Relaxed crystal structures

SrZn7Ge8As16 (P-4), relaxed in HSE06:
{"group": "P-4", "cell": {"a": 8.215, "c": 11.281}, "sites": [["Sr", "1a", 0, 0, 0], ["Zn", "1c", 0.5, 0.5, 0], ["Zn", "2g", 0, 0.5, 0.5037], ["Zn", "4h", 0.2489, 0.2587, 0.2558], ["Ge", "1b", 0, 0, 0.5], ["Ge", "1d", 0.5, 0.5, 0.5], ["Ge", "2g", 0, 0.5, -0.008], ["Ge", "4h", 0.2567, 0.743, 0.2553], ["As", "4h", 0.2779, 0.9958, 0.1488], ["As", "4h", 0.7545, 0.4975, 0.1221], ["As", "4h", 0.7511, 0.9936, 0.6228], ["As", "4h", 0.2584, 0.5008, 0.6216]]}

SrGeAs2 (I-42d), no spin, relaxed in HSE06:
{"group": "I-42d", "cell": {"a": 7.192, "c": 8.308}, "sites": [["Sr", "4a", 0, 0, 0], ["Ge", "4b", 0, 0, 0.5], ["As", "8d", 0.3283, 0.25, 0.125]]}

Zn7PbGe8As16 (P1), relaxed in HSE06:
{"group": "P1", "cell": {"a": 12.894, "b": 11.586, "c": 6.951, "alpha": 65.36, "beta": 56.39, "gamma": 63.76}, "sites": [["Pb", "1a", 0.0125, -0.0051, -0.0181], ["Zn", "1a", 0.4952, 0.7527, -0.0003], ["Zn", "1a", 0.0008, 0.4981, 0.0023], ["Zn", "1a", 0.5065, 0.242, 0.0024], ["Zn", "1a", 0.8643, 0.1932, 0.5062], ["Zn", "1a", 0.3839, 0.9408, 0.4883], ["Zn", "1a", 0.8767, 0.6825, 0.5047], ["Zn", "1a", 0.3767, 0.4342, 0.4988], ["Ge", "1a", 0.2494, 0.128, 0.0085], ["Ge", "1a", 0.75, 0.8676, -0.0002], ["Ge", "1a", 0.2639, 0.6077, -0.0104], ["Ge", "1a", 0.7418, 0.3872, 0.0024], ["Ge", "1a", 0.1328, 0.8014, 0.4946], ["Ge", "1a", 0.624, 0.5626, 0.5005], ["Ge", "1a", 0.1246, 0.3183, 0.4981], ["Ge", "1a", 0.6193, 0.063, 0.5075], ["As", "1a", 0.0679, 0.0322, 0.2918], ["As", "1a", 0.5631, 0.7783, 0.2473], ["As", "1a", 0.068, 0.5312, 0.244], ["As", "1a", 0.5659, 0.2788, 0.25], ["As", "1a", 0.792, 0.9, 0.2746], ["As", "1a", 0.3137, 0.6513, 0.241], ["As", "1a", 0.8084, 0.4111, 0.2491], ["As", "1a", 0.31, 0.1613, 0.2549], ["As", "1a", 0.2268, 0.8085, 0.7055], ["As", "1a", 0.6812, 0.5995, 0.7498], ["As", "1a", 0.1862, 0.342, 0.7548], ["As", "1a", 0.6878, 0.0845, 0.7547], ["As", "1a", 0.9251, 0.2502, 0.7312], ["As", "1a", 0.4312, 0.9748, 0.7591], ["As", "1a", 0.9408, 0.7178, 0.7505], ["As", "1a", 0.448, 0.456, 0.7456]]}

NaZn7Ge8As15Se (P1), relaxed in r2SCAN:
{"group": "P1", "cell": {"a": 12.806, "b": 11.48, "c": 6.91, "alpha": 65.48, "beta": 56.19, "gamma": 63.58}, "sites": [["Na", "1a", 0.0269, -0.0139, -0.0381], ["Zn", "1a", 0.498, 0.7521, -0.0036], ["Zn", "1a", 0.0006, 0.498, 0.0022], ["Zn", "1a", 0.5064, 0.2414, 0.0036], ["Zn", "1a", 0.8713, 0.1912, 0.5091], ["Zn", "1a", 0.3877, 0.9431, 0.4842], ["Zn", "1a", 0.8721, 0.6915, 0.4979], ["Zn", "1a", 0.3762, 0.432, 0.501], ["Ge", "1a", 0.2485, 0.1261, 0.0109], ["Ge", "1a", 0.7485, 0.8712, 0.0054], ["Ge", "1a", 0.2628, 0.6023, 0.0036], ["Ge", "1a", 0.7466, 0.382, -0.0019], ["Ge", "1a", 0.1242, 0.8085, 0.4843], ["Ge", "1a", 0.6262, 0.5619, 0.4994], ["Ge", "1a", 0.1199, 0.3171, 0.5045], ["Ge", "1a", 0.6249, 0.0597, 0.5013], ["As", "1a", 0.0646, 0.033, 0.2695], ["As", "1a", 0.5625, 0.7782, 0.2468], ["As", "1a", 0.0631, 0.533, 0.2489], ["As", "1a", 0.5654, 0.2789, 0.2502], ["As", "1a", 0.8054, 0.9063, 0.2522], ["As", "1a", 0.3151, 0.6519, 0.2449], ["As", "1a", 0.8109, 0.4073, 0.2496], ["As", "1a", 0.31, 0.1612, 0.2558], ["Se", "1a", 0.2219, 0.8059, 0.7126], ["As", "1a", 0.684, 0.5978, 0.7499], ["As", "1a", 0.1864, 0.3421, 0.755], ["As", "1a", 0.6896, 0.0871, 0.7508], ["As", "1a", 0.9304, 0.2334, 0.7491], ["As", "1a", 0.4335, 0.9726, 0.7584], ["As", "1a", 0.9368, 0.7167, 0.7537], ["As", "1a", 0.4477, 0.4558, 0.7452]]}

Zn15Sn2Ge15As32 (P-4), relaxed in HSE06:
{"group": "P-4", "cell": {"a": 11.543, "c": 11.347}, "sites": [["Sn", "1a", 0, 0, 0], ["Sn", "1d", 0.5, 0.5, 0.5], ["Zn", "1c", 0.5, 0.5, 0], ["Zn", "2g", 0, 0.5, -0.0009], ["Zn", "4h", 0.2491, 0.2482, 0.499], ["Zn", "4h", -0.0042, 0.2543, 0.2541], ["Zn", "4h", 0.5001, 0.2487, 0.2485], ["Ge", "1b", 0, 0, 0.5], ["Ge", "2g", 0, 0.5, 0.4989], ["Ge", "4h", 0.2538, 0.2537, -0.0017], ["Ge", "4h", 0.2535, -0.0021, 0.2538], ["Ge", "4h", 0.248, 0.5, 0.2481], ["As", "4h", 0.1365, 0.1338, 0.1345], ["As", "4h", 0.628, 0.124, 0.1241], ["As", "4h", 0.1271, 0.6238, 0.1232], ["As", "4h", 0.6269, 0.6231, 0.1257], ["As", "4h", 0.3718, 0.3676, 0.632], ["As", "4h", 0.8777, 0.3758, 0.6244], ["As", "4h", 0.3779, 0.874, 0.6254], ["As", "4h", 0.8787, 0.875, 0.6241]]}

Zn7TlAlGe7As16 (P-4), relaxed in HSE06:
{"group": "P-4", "cell": {"a": 8.125, "c": 11.255}, "sites": [["Tl", "1a", 0, 0, 0], ["Zn", "1c", 0.5, 0.5, 0], ["Zn", "2g", 0, 0.5, 0.4958], ["Zn", "4h", 0.2454, 0.2599, 0.2562], ["Al", "1b", 0, 0, 0.5], ["Ge", "1d", 0.5, 0.5, 0.5], ["Ge", "2g", 0, 0.5, 1.0017], ["Ge", "4h", 0.2493, 0.7431, 0.2537], ["As", "4h", 0.2671, 0.9991, 0.1365], ["As", "4h", 0.7502, 0.4977, 0.1233], ["As", "4h", 0.7528, 0.9946, 0.6234], ["As", "4h", 0.2528, 0.4984, 0.6236]]}

Zn7Al2Ge7As16 (P-4), no spin, relaxed in HSE06:
{"group": "P-4", "cell": {"a": 8.066, "c": 11.227}, "sites": [["Al", "1a", 0, 0, 0], ["Zn", "1c", 0.5, 0.5, 0], ["Zn", "2g", 0, 0.5, 0.4955], ["Zn", "4h", 0.2452, 0.2547, 0.253], ["Al", "1b", 0, 0, 0.5], ["Ge", "1d", 0.5, 0.5, 0.5], ["Ge", "2g", 0, 0.5, 1.0037], ["Ge", "4h", 0.2467, 0.745, 0.2521], ["As", "4h", 0.2538, 0.9976, 0.1271], ["As", "4h", 0.7495, 0.4986, 0.1242], ["As", "4h", 0.7528, 0.9962, 0.6238], ["As", "4h", 0.2506, 0.4982, 0.6252]]}

Zn15Pb2Ge15As32 (P-4), no spin, relaxed in HSE06:
{"group": "P-4", "cell": {"a": 11.562, "c": 11.323}, "sites": [["Pb", "1a", 0, 0, 0], ["Pb", "1d", 0.5, 0.5, 0.5], ["Zn", "1c", 0.5, 0.5, 0], ["Zn", "2g", 0, 0.5, -0.0011], ["Zn", "4h", 0.2481, 0.2466, 0.4985], ["Zn", "4h", -0.0031, 0.254, 0.2539], ["Zn", "4h", 0.5005, 0.2479, 0.2474], ["Ge", "1b", 0, 0, 0.5], ["Ge", "2g", 0, 0.5, 0.4976], ["Ge", "4h", 0.2555, 0.255, 0.0015], ["Ge", "4h", 0.2551, 0.0003, 0.2536], ["Ge", "4h", 0.2469, 0.5008, 0.2468], ["As", "4h", 0.1425, 0.1393, 0.1395], ["As", "4h", 0.629, 0.1243, 0.1228], ["As", "4h", 0.1272, 0.6248, 0.1217], ["As", "4h", 0.6249, 0.6205, 0.126], ["As", "4h", 0.3685, 0.3641, 0.6351], ["As", "4h", 0.8786, 0.3777, 0.623], ["As", "4h", 0.3785, 0.8745, 0.6255], ["As", "4h", 0.8804, 0.8748, 0.6251]]}

Zn7AlGe7SbAs16 (P-4), no spin, relaxed in HSE06:
{"group": "P-4", "cell": {"a": 8.167, "c": 11.262}, "sites": [["Sb", "1a", 0, 0, 0], ["Zn", "1c", 0.5, 0.5, 0], ["Zn", "2g", 0, 0.5, 0.4952], ["Zn", "4h", 0.2446, 0.2614, 0.2571], ["Al", "1b", 0, 0, 0.5], ["Ge", "1d", 0.5, 0.5, 0.5], ["Ge", "2g", 0, 0.5, 1.0047], ["Ge", "4h", 0.251, 0.7427, 0.2546], ["As", "4h", 0.2755, 0.9993, 0.1381], ["As", "4h", 0.7493, 0.4973, 0.1242], ["As", "4h", 0.7531, 0.9939, 0.6235], ["As", "4h", 0.2522, 0.4996, 0.623]]}

NaZn6TlGe8As16 (P1), relaxed in r2SCAN:
{"group": "P1", "cell": {"a": 12.923, "b": 11.565, "c": 6.946, "alpha": 65.42, "beta": 56.09, "gamma": 63.52}, "sites": [["Na", "1a", 0.0045, 0.0023, -0.0051], ["Zn", "1a", 0.4959, 0.7538, -0.0007], ["Tl", "1a", -0.0005, 0.5021, 0.0026], ["Zn", "1a", 0.5056, 0.246, 0.0008], ["Zn", "1a", 0.8761, 0.1829, 0.5117], ["Zn", "1a", 0.3766, 0.9367, 0.5011], ["Zn", "1a", 0.867, 0.6945, 0.4996], ["Zn", "1a", 0.3828, 0.4378, 0.4923], ["Ge", "1a", 0.2526, 0.1218, 0.0153], ["Ge", "1a", 0.7421, 0.8761, 0.0088], ["Ge", "1a", 0.2639, 0.6194, -0.0109], ["Ge", "1a", 0.7443, 0.3842, -0.0084], ["Ge", "1a", 0.1356, 0.8113, 0.4965], ["Ge", "1a", 0.6211, 0.5657, 0.5024], ["Ge", "1a", 0.125, 0.3134, 0.4993], ["Ge", "1a", 0.6213, 0.0609, 0.5048], ["As", "1a", 0.0708, 0.031, 0.2711], ["As", "1a", 0.5599, 0.7803, 0.2478], ["As", "1a", 0.0715, 0.5379, 0.2653], ["As", "1a", 0.5659, 0.2793, 0.2478], ["As", "1a", 0.7986, 0.9073, 0.2572], ["As", "1a", 0.3151, 0.654, 0.2476], ["As", "1a", 0.7974, 0.3999, 0.2682], ["As", "1a", 0.3155, 0.1589, 0.2533], ["As", "1a", 0.2033, 0.8268, 0.7421], ["As", "1a", 0.6813, 0.6006, 0.7498], ["As", "1a", 0.2029, 0.3314, 0.7377], ["As", "1a", 0.6871, 0.0903, 0.7506], ["As", "1a", 0.9306, 0.24, 0.7397], ["As", "1a", 0.4335, 0.9722, 0.7564], ["As", "1a", 0.9341, 0.7384, 0.7305], ["As", "1a", 0.444, 0.4609, 0.7509]]}

Zn7TlInGe7As16 (P1), relaxed in HSE06:
{"group": "P1", "cell": {"a": 12.874, "b": 11.52, "c": 6.988, "alpha": 65.69, "beta": 56.43, "gamma": 63.44}, "sites": [["Tl", "1a", 0.0005, -0.0015, -0.0024], ["Zn", "1a", 0.4998, 0.7544, 0.0023], ["Zn", "1a", 0.0025, 0.4981, -0.0042], ["Zn", "1a", 0.4973, 0.2502, 0.005], ["Zn", "1a", 0.8735, 0.1877, 0.4917], ["Zn", "1a", 0.3787, 0.9448, 0.4918], ["Zn", "1a", 0.8736, 0.6822, 0.5186], ["Zn", "1a", 0.3758, 0.4351, 0.4998], ["Ge", "1a", 0.2532, 0.1283, -0.0048], ["Ge", "1a", 0.7456, 0.8797, -0.0062], ["Ge", "1a", 0.25, 0.6153, 1.0081], ["Ge", "1a", 0.7506, 0.3784, 0.0053], ["Ge", "1a", 0.13, 0.8045, 0.4994], ["In", "1a", 0.6251, 0.5629, 0.5026], ["Ge", "1a", 0.124, 0.3162, 0.4965], ["Ge", "1a", 0.6215, 0.067, 0.5023], ["As", "1a", 0.0722, 0.0282, 0.2651], ["As", "1a", 0.5606, 0.7933, 0.241], ["As", "1a", 0.059, 0.5327, 0.2545], ["As", "1a", 0.5672, 0.2812, 0.246], ["As", "1a", 0.7971, 0.8996, 0.2696], ["As", "1a", 0.314, 0.6537, 0.2451], ["As", "1a", 0.822, 0.3997, 0.2384], ["As", "1a", 0.3069, 0.1598, 0.2535], ["As", "1a", 0.2047, 0.8276, 0.735], ["As", "1a", 0.6874, 0.5933, 0.7708], ["As", "1a", 0.1887, 0.3418, 0.7441], ["As", "1a", 0.687, 0.0958, 0.7467], ["As", "1a", 0.9316, 0.2343, 0.7322], ["As", "1a", 0.4365, 0.9733, 0.7496], ["As", "1a", 0.9382, 0.723, 0.7539], ["As", "1a", 0.429, 0.4636, 0.7622]]}

Zn15Pb2Ge13Si2As32 (P-4), relaxed in HSE06:
{"group": "P-4", "cell": {"a": 11.545, "c": 11.277}, "sites": [["Pb", "1a", 0, 0, 0], ["Pb", "1d", 0.5, 0.5, 0.5], ["Zn", "1c", 0.5, 0.5, 0], ["Zn", "2g", 0, 0.5, 0.999], ["Zn", "4h", 0.248, 0.2465, 0.4985], ["Zn", "4h", 0.9977, 0.2545, 0.2552], ["Zn", "4h", 0.5001, 0.2469, 0.2486], ["Ge", "1b", 0, 0, 0.5], ["Si", "2g", 0, 0.5, 0.4974], ["Ge", "4h", 0.2555, 0.255, 0.002], ["Ge", "4h", 0.2562, 0.0002, 0.2548], ["Ge", "4h", 0.2459, 0.5014, 0.2479], ["As", "4h", 0.1434, 0.1396, 0.1411], ["As", "4h", 0.6287, 0.1244, 0.1229], ["As", "4h", 0.1267, 0.6253, 0.1218], ["As", "4h", 0.6253, 0.6205, 0.1272], ["As", "4h", 0.3681, 0.3643, 0.6348], ["As", "4h", 0.8818, 0.3807, 0.6189], ["As", "4h", 0.3818, 0.8771, 0.6219], ["As", "4h", 0.8803, 0.8749, 0.625]]}
